Relaxed crystal structures

TiSeBr (P21/m), relaxed in r2SCAN+rVV10:
{"group": "P2_1/m", "cell": {"a": 5.213, "b": 3.601, "c": 7.542, "beta": 90.94}, "sites": [["Ti", "2e", 0.2125, 0.25, 0.1094], ["Se", "2e", 0.7347, 0.25, 0.1288], ["Br", "2e", 0.7522, 0.25, 0.643]]}

CrOBr (Pmmn), relaxed in r2SCAN+rVV10:
{"group": "Pmmn", "origin": 2, "cell": {"a": 3.282, "b": 3.85, "c": 8.219}, "sites": [["Cr", "2a", 0.25, 0.25, 0.1003], ["O", "2b", 0.25, 0.75, 0.0486], ["Br", "2b", 0.25, 0.75, 0.6758]]}

GdSBr (Pmmn), relaxed in r2SCAN+rVV10:
{"group": "Pmmn", "origin": 2, "cell": {"a": 4.135, "b": 5.397, "c": 7.981}, "sites": [["Gd", "2a", 0.25, 0.25, 0.146], ["S", "2b", 0.25, 0.75, 0.0851], ["Br", "2b", 0.25, 0.75, 0.61]]}

GdOBr (P4/nmm), relaxed in r2SCAN+rVV10:
{"group": "P4/nmm", "origin": 2, "cell": {"a": 3.883, "c": 8.096}, "sites": [["Gd", "2c", 0.25, 0.25, 0.1434], ["O", "2a", 0.75, 0.25, 0], ["Br", "2c", 0.25, 0.25, 0.6597]]}

GdSeBr (Pmmn), relaxed in r2SCAN+rVV10:
{"group": "Pmmn", "origin": 2, "cell": {"a": 4.178, "b": 5.667, "c": 7.939}, "sites": [["Gd", "2a", 0.25, 0.25, 0.1496], ["Se", "2b", 0.25, 0.75, 0.1023], ["Br", "2b", 0.25, 0.75, 0.6082]]}

MnBrCl (Pmm2), relaxed in r2SCAN+rVV10:
{"group": "Pmm2", "cell": {"a": 3.855, "b": 3.938, "c": 5.488}, "sites": [["Mn", "1a", 0, 0, 0], ["Cl", "1c", 0.5, 0, 0.2458], ["Br", "1b", 0, 0.5, 0.7219]]}

CoBrCl (Pmm2), relaxed in r2SCAN+rVV10:
{"group": "Pmm2", "cell": {"a": 3.685, "b": 3.769, "c": 5.482}, "sites": [["Co", "1a", 0, 0, 0], ["Cl", "1c", 0.5, 0, 0.2392], ["Br", "1b", 0, 0.5, 0.7321]]}

FeBrCl (Pmm2), relaxed in r2SCAN+rVV10:
{"group": "Pmm2", "cell": {"a": 3.879, "b": 3.94, "c": 5.153}, "sites": [["Fe", "1a", 0, 0, 0], ["Cl", "1c", 0.5, 0, 0.2354], ["Br", "1b", 0, 0.5, 0.7234]]}

MnBrCl (P2/m), relaxed in r2SCAN+rVV10:
{"group": "P2/m", "cell": {"a": 6.46, "b": 3.752, "c": 6.089, "beta": 87.79}, "sites": [["Mn", "1a", 0, 0, 0], ["Mn", "1e", 0.5, 0.5, 0], ["Br", "2m", 0.3241, 0, 0.2569], ["Cl", "2n", 0.8247, 0.5, 0.221]]}

MnIBr (P2/m), relaxed in r2SCAN+rVV10:
{"group": "P2/m", "cell": {"a": 6.832, "b": 4, "c": 6.639, "beta": 85.81}, "sites": [["Mn", "1a", 0, 0, 0], ["Mn", "1e", 0.5, 0.5, 0], ["I", "2m", 0.3154, 0, 0.2616], ["Br", "2n", 0.8178, 0.5, 0.2174]]}

MnBrCl (C2/m), relaxed in r2SCAN+rVV10:
{"group": "C2/m", "cell": {"a": 12.419, "b": 3.757, "c": 6.469, "beta": 101.71}, "sites": [["Mn", "4i", 0.2486, 0, 0.2525], ["Br", "4i", 0.8768, 0, 0.1338], ["Cl", "4i", 0.3619, 0, 0.627]]}

MnBrCl (P21/c), relaxed in r2SCAN+rVV10:
{"group": "P2_1/c", "cell": {"a": 6.098, "b": 7.476, "c": 6.487, "beta": 91.22}, "sites": [["Mn", "4e", 0.0002, 0.1234, 0.7539], ["Br", "4e", 0.2551, 0.6236, 0.087], ["Cl", "4e", 0.2217, 0.1283, 0.0881]]}
